Relaxed surfaces of RuSi2 (C2/m)

Miller indices refer to the conventional cell with roughly a = 8.7 Å, b = 3.0 Å, c = 7.3 Å, beta = 118.5°. A slab's termination, or an adsorbate's site, needn't be the most stable one. Unless it was free, the lattice is the bulk crystal's, which may come from another functional.

A (111) slab (10 Ru and 20 Si atoms), relaxed in r2SCAN:
30
Lattice="4.5685 0 0 -2.1265 7.6355 0 0 0 24.8336" pbc="T T F"
Si -1.421 5.921 7.143
Ru 4.208 0.448 7.391
Si 1.918 1.365 7.611
Si -0.221 2.912 7.691
Si 0.841 5.965 7.887
Ru 2.107 3.902 8.032
Si 2.283 7.419 9.572
Ru 3.207 1.887 9.712
Si 0.954 2.857 9.986
Si -1.2 4.406 10.003
Ru 1.087 5.384 10.364
Si -0.129 7.459 10.44
Si 3.484 1.266 11.986
Ru 2.257 3.361 12.062
Si -0.002 4.335 12.391
Si 2.417 5.857 12.443
Si 1.058 1.291 12.847
Ru 0.159 6.832 12.772
Si 2.545 2.733 14.393
Ru 1.329 4.809 14.47
Si -0.953 5.787 14.831
Si 1.462 7.336 14.847
Ru 1.335 0.67 15.122
Si 0.132 2.774 15.261
Ru 0.309 6.29 16.802
Si 1.575 4.228 16.947
Si -1.932 7.281 17.142
Si 2.624 1.192 17.223
Ru 0.334 2.109 17.442
Si -0.732 4.272 17.691

A (110) slab (10 Ru and 20 Si atoms), relaxed in r2SCAN:
30
Lattice="4.5685 0 0 -1.1663 6.627 0 0 0 27.6174" pbc="T T F"
Si 0.813 1.088 7.445
Si -0.39 3.934 7.865
Ru 3.125 1.769 7.971
Si 1.869 3.69 8.539
Ru 3.127 5.85 8.758
Si 0.866 6.572 9.265
Si -0.207 1.485 9.989
Ru 2.078 2.266 10.641
Si 3.284 4.446 10.632
Si 0.86 4.157 11.444
Ru 2.055 6.378 11.478
Si 0.962 0.533 12.095
Si 3.384 1.949 12.726
Ru 1.124 2.731 13.393
Si 2.317 4.949 13.402
Ru 2.252 0.227 14.224
Si -0.108 4.636 14.216
Si -0.008 1.009 14.892
Si 2.413 2.424 15.523
Ru 0.154 3.207 16.139
Si 1.35 5.427 16.173
Ru 1.298 0.692 16.976
Si 3.494 5.139 16.985
Si 3.583 1.473 17.629
Si 1.343 3.012 18.352
Ru 3.651 3.735 18.859
Si 0.34 5.895 19.079
Ru 0.251 1.188 19.646
Si 2.599 5.65 19.753
Si 2.563 1.87 20.172

A (001) slab (4 Ru and 8 Si atoms), relaxed in r2SCAN:
12
Lattice="2.962 0 0 -1.481 4.3217 0 0 0 26.1732" pbc="T T F"
Si 0 2.179 7.479
Ru 1.481 0.287 7.945
Si 1.481 3.727 9.568
Si 1.481 1.46 10.047
Ru 0 0.62 11.782
Si 0 3.044 12.441
Si 1.481 1.278 13.733
Ru 1.481 3.702 14.391
Si 0 2.861 16.126
Si 0 0.595 16.605
Ru 0 4.035 18.228
Si 1.481 2.143 18.695

A (100) slab (8 Ru and 16 Si atoms), relaxed in r2SCAN:
24
Lattice="2.962 0 0 0 7.4492 0 0 0 27.9285" pbc="T T F"
Si 0 4.272 7.313
Si 1.481 1.11 7.513
Ru 1.481 6.103 7.649
Ru 0 2.392 8.994
Si 0 7.287 9.091
Si 1.481 4.446 9.404
Si 1.481 2.068 10.955
Ru 0 4.127 11.346
Si 0 6.632 11.279
Ru 1.481 0.326 12.809
Si 1.481 5.28 12.876
Si 0 2.368 13.134
Si 0 0.012 14.795
Ru 1.481 2.053 15.119
Si 1.481 4.549 15.053
Si 0 3.197 16.649
Ru 0 5.702 16.583
Si 1.481 0.312 16.973
Si 1.481 5.383 18.525
Si 0 2.542 18.838
Ru 0 7.437 18.934
Ru 1.481 3.726 20.279
Si 1.481 1.27 20.416
Si 0 5.557 20.616

A (20-1) slab (8 Ru and 16 Si atoms), relaxed in r2SCAN:
24
Lattice="2.962 0 0 1.481 6.5638 0 0 0 30.0082" pbc="T T F"
Si 2.962 0.896 7.226
Si 1.481 3.786 7.486
Ru 2.961 5.633 8.18
Ru 1.481 1.811 9.091
Si 2.962 3.636 9.599
Si 1.481 6.504 9.899
Si 1.481 1.449 11.509
Si 2.962 4.33 11.799
Ru 1.481 6.147 12.408
Ru 2.962 2.326 13.311
Si 1.481 4.148 13.902
Si 1.481 0.45 14.207
Si 2.962 1.938 15.801
Si 1.481 4.804 16.106
Ru 1.481 0.062 16.697
Ru 1.481 2.805 17.6
Si 2.962 4.621 18.21
Si 2.962 0.939 18.499
Si 1.481 2.448 20.109
Si 2.962 5.316 20.409
Ru 2.962 0.577 20.917
Ru 2.963 3.319 21.829
Si 1.481 5.166 22.523
Si 1.481 1.492 22.782

A (10-1) slab (10 Ru and 20 Si atoms), relaxed in r2SCAN:
30
Lattice="2.962 0 0 0 8.2481 0 0 0 30.9212" pbc="T T F"
Si 0 2.273 7.36
Si 0 5.76 7.962
Ru 1.481 4.004 8.446
Ru 1.481 1.264 9.088
Si 0 7.637 9.303
Si 0 2.916 10.099
Si 1.481 5.038 10.622
Si 1.481 0.287 11.284
Ru 0 6.693 11.722
Ru 0 3.894 12.382
Si 1.481 2.027 12.806
Si 1.481 5.559 13.467
Si 0 7.663 14.041
Si 0 2.957 14.692
Ru 1.481 1.089 15.135
Ru 1.481 6.531 15.786
Si 0 4.663 16.229
Si 0 8.204 16.88
Si 1.481 2.06 17.454
Si 1.481 5.592 18.115
Ru 0 3.725 18.539
Ru 0 0.926 19.2
Si 1.481 7.332 19.638
Si 1.481 2.581 20.3
Si 0 4.703 20.822
Si 0 8.231 21.618
Ru 1.481 6.355 21.834
Ru 1.481 3.615 22.476
Si 0 1.86 22.959
Si 0 5.346 23.562

A (31-5) slab (16 Ru and 32 Si atoms), relaxed in r2SCAN:
48
Lattice="6.1982 0 0 0.7272 10.1289 0 0 0 24.4625" pbc="T T F"
Si 0.525 3.114 7.54
Si 1.79 0.149 7.704
Ru 5.849 0.968 7.797
Ru 5.303 7.266 7.769
Si 3.021 7.881 7.887
Si 5.38 4.973 8.019
Si 2.625 3.567 8.43
Si 6.771 8.907 8.606
Ru 3.22 5.731 8.983
Ru 4.386 9.73 9.033
Si 4.137 1.936 9.169
Si 0.846 6.479 9.174
Si 0.439 1.867 9.814
Si 4.691 7.512 10.064
Ru 0.974 4.211 10.168
Ru 2.299 8.123 10.325
Si 2.027 0.373 10.612
Si 4.812 4.865 10.556
Si 4.522 0.312 11.172
Si 2.522 5.868 11.343
Ru 5.045 2.642 11.48
Ru 6.353 6.552 11.637
Si 2.66 3.29 11.782
Si 0.644 8.92 11.899
Si 3.147 8.828 12.564
Si 0.403 4.329 12.68
Ru 2.909 1.066 12.825
Ru 4.216 4.977 12.983
Si 0.541 1.751 13.119
Si 4.739 7.307 13.29
Si 4.45 2.754 13.906
Si 1.036 7.246 13.851
Ru 1.491 9.625 14.138
Ru 2.089 3.408 14.294
Si 4.57 0.107 14.399
Si 2.624 5.752 14.649
Si 2.217 1.14 15.288
Si 5.124 5.682 15.294
Ru 5.602 8.018 15.429
Ru 6.042 1.888 15.479
Si 3.218 8.841 15.856
Si 0.439 4.052 16.032
Si 3.882 2.646 16.443
Si 0.77 9.867 16.575
Ru 3.959 0.353 16.693
Ru 3.412 6.651 16.666
Si 1.274 7.47 16.759
Si 2.539 4.505 16.922

A (31-2) slab (12 Ru and 24 Si atoms), relaxed in r2SCAN:
36
Lattice="6.1982 0 0 0.5558 6.7058 0 0 0 25.9472" pbc="T T F"
Si 5.235 3.687 7.672
Si 0.83 5.175 7.872
Ru 1.662 0.376 7.987
Si 4.404 6.45 8.148
Ru 3.102 4.418 8.262
Si 6.321 1.94 8.64
Si 2.561 2.303 9.029
Ru 6.155 6.664 9.829
Si 4.636 4.602 10.006
Si 2.334 5.935 10.03
Ru 0.806 3.926 10.075
Si 3.979 1.551 10.701
Si 0.292 1.849 11.183
Si 2.493 4.12 11.913
Ru 4.042 6.171 11.869
Si 6.414 5.48 12.002
Ru 4.888 3.417 12.113
Si 1.859 1.06 12.686
Si 4.381 1.343 13.261
Ru 1.907 5.691 13.834
Si 0.382 3.628 13.946
Si 4.302 4.988 14.035
Ru 2.753 2.938 14.078
Si 5.948 0.553 14.764
Si 2.261 0.851 15.247
Si 4.461 3.173 15.917
Si 2.159 4.506 15.941
Ru 5.99 5.182 15.872
Ru 0.641 2.444 16.118
Si 3.679 0.099 16.918
Si 6.117 0.462 17.308
Ru 3.694 4.69 17.685
Si 2.392 2.658 17.799
Ru 4.578 2.027 17.96
Si 5.966 3.933 18.076
Si 1.561 5.421 18.275

A (40-3) slab (12 Ru and 24 Si atoms), relaxed in r2SCAN:
36
Lattice="2.962 0 0 1.481 14.2671 0 0 0 27.179" pbc="T T F"
Si 2.962 1.464 7.33
Si 1.481 12.251 8.622
Ru 1.481 0.07 8.702
Ru 1.481 2.97 8.722
Si 2.962 4.772 9.025
Si 2.962 10.017 9.278
Si 2.962 1.453 10.046
Si 2.962 6.599 10.422
Ru 1.481 8.433 10.729
Si 2.962 13.035 10.721
Ru 1.481 11.193 10.945
Si 1.481 3.452 11.066
Si 2.962 9.681 12.245
Ru 2.962 4.936 12.431
Ru 2.962 2.023 12.492
Si 1.481 0.101 12.579
Si 1.481 6.862 12.58
Si 1.481 11.603 13.304
Si 1.481 3.399 13.875
Si 2.962 0.634 14.6
Si 1.481 8.14 14.599
Ru 2.962 10.066 14.748
Ru 2.962 12.979 14.687
Si 2.962 5.321 14.934
Si 1.481 11.551 16.113
Ru 1.481 3.809 16.234
Si 2.962 1.967 16.458
Ru 1.481 6.569 16.45
Si 2.962 8.403 16.757
Si 2.962 13.55 17.133
Si 2.962 4.985 17.901
Si 2.962 10.23 18.154
Ru 2.962 0.665 18.477
Ru 1.481 12.032 18.457
Si 1.481 2.752 18.557
Si 2.962 13.538 19.849

A (112) slab (12 Ru and 24 Si atoms), relaxed in r2SCAN:
36
Lattice="4.5685 0 0 1.4818 9.4015 0 0 0 25.8694" pbc="T T F"
Ru 2.015 8.52 7.35
Si 3.124 6.471 7.608
Si 4.269 9.363 7.609
Si 5.372 6.705 8.392
Si 4.339 3.737 8.876
Ru 2.092 4.773 9.005
Si 1.858 2.26 9.134
Ru 4.086 1.27 9.166
Si 2.234 8.612 9.617
Si 4.399 8.845 10.437
Si 3.353 5.79 10.786
Ru 5.641 6.815 10.887
Ru 3.212 3.263 11.121
Si 0.939 4.285 11.149
Si 4.439 1.235 11.513
Si 2.01 1.468 12.373
Si 2.424 7.801 12.766
Ru 4.731 8.834 12.837
Ru 2.253 5.29 13.032
Si 4.56 6.323 13.104
Si 3.492 3.254 13.497
Si 1.063 3.487 14.356
Si 4.564 0.437 14.721
Ru 2.291 1.459 14.749
Ru 1.343 7.308 14.982
Si 3.631 8.334 15.084
Si 2.585 5.279 15.432
Si 4.75 5.511 16.253
Si 3.644 2.462 16.736
Ru 1.417 3.452 16.704
Ru 4.892 9.351 16.864
Si 1.163 0.985 16.993
Si 1.612 7.419 17.477
Si 2.715 4.761 18.26
Si 3.86 7.653 18.261
Ru 4.969 5.604 18.519

A (311) slab (14 Ru and 28 Si atoms), relaxed in r2SCAN:
42
Lattice="6.1982 0 0 0.3844 8.0073 0 0 0 25.6576" pbc="T T F"
Ru 0.909 7.139 7.317
Si 6.227 1.476 7.555
Si 6.229 4.949 7.705
Si 2.435 5.39 7.72
Si 2.232 0.602 8.207
Ru 1.525 3.213 8.436
Ru 4.503 0.493 8.941
Si 3.84 2.855 9.002
Si 4.051 6.117 9.282
Si 6.48 6.757 9.48
Si 6.196 1.967 9.972
Ru 5.587 4.421 10.039
Ru 2.376 1.574 10.614
Si 1.774 4.068 10.656
Si 1.866 7.302 11.08
Si 4.382 7.89 11.171
Si 4.063 3.14 11.61
Ru 3.481 5.612 11.699
Ru 0.251 2.788 12.262
Si 5.853 5.248 12.36
Si 5.557 0.485 12.765
Si 1.866 1.089 12.892
Si 1.954 4.332 13.298
Ru 1.358 6.793 13.395
Ru 4.326 3.968 13.958
Si 3.744 6.44 14.048
Si 3.425 1.69 14.487
Si 5.942 2.279 14.577
Ru 5.047 0 15.044
Si 6.033 5.513 15.002
Ru 2.22 5.16 15.618
Si 1.611 7.614 15.685
Si 1.327 2.824 16.177
Si 3.756 3.463 16.376
Ru 2.92 1.081 16.716
Si 3.967 6.725 16.656
Ru 6.282 6.368 17.222
Si 5.19 0.971 17.45
Si 5.372 4.191 17.937
Si 1.578 4.631 17.953
Si 1.196 0.098 18.103
Ru 0.7 2.442 18.341

A (20-3) slab (10 Ru and 20 Si atoms), relaxed in r2SCAN:
30
Lattice="2.962 0 0 -1.481 11.4164 0 0 0 25.2985" pbc="T T F"
Ru 0 6.869 7.37
Si 1.481 2.916 7.687
Si 0 10.763 7.692
Si 1.481 8.676 7.791
Si 1.481 5.157 7.969
Ru 0 1.275 8.376
Si 0 6.456 9.656
Ru 1.481 10.212 9.742
Si 0 2.886 10.175
Si 1.481 0.693 10.268
Ru 1.481 4.803 10.648
Si 0 8.526 10.648
Ru 1.481 2.327 12.149
Si 1.481 9.969 12.184
Si 1.481 6.399 12.61
Si 0 4.241 12.689
Si 0 0.671 13.115
Ru 0 8.313 13.149
Si 1.481 2.114 14.65
Ru 0 5.837 14.65
Si 0 9.947 15.03
Si 1.481 7.754 15.123
Ru 0 0.428 15.557
Si 1.481 4.184 15.642
Ru 1.481 9.365 16.923
Si 0 5.483 17.33
Si 0 1.964 17.507
Si 0 7.724 17.611
Si 0 11.293 17.606
Ru 1.481 3.771 17.929
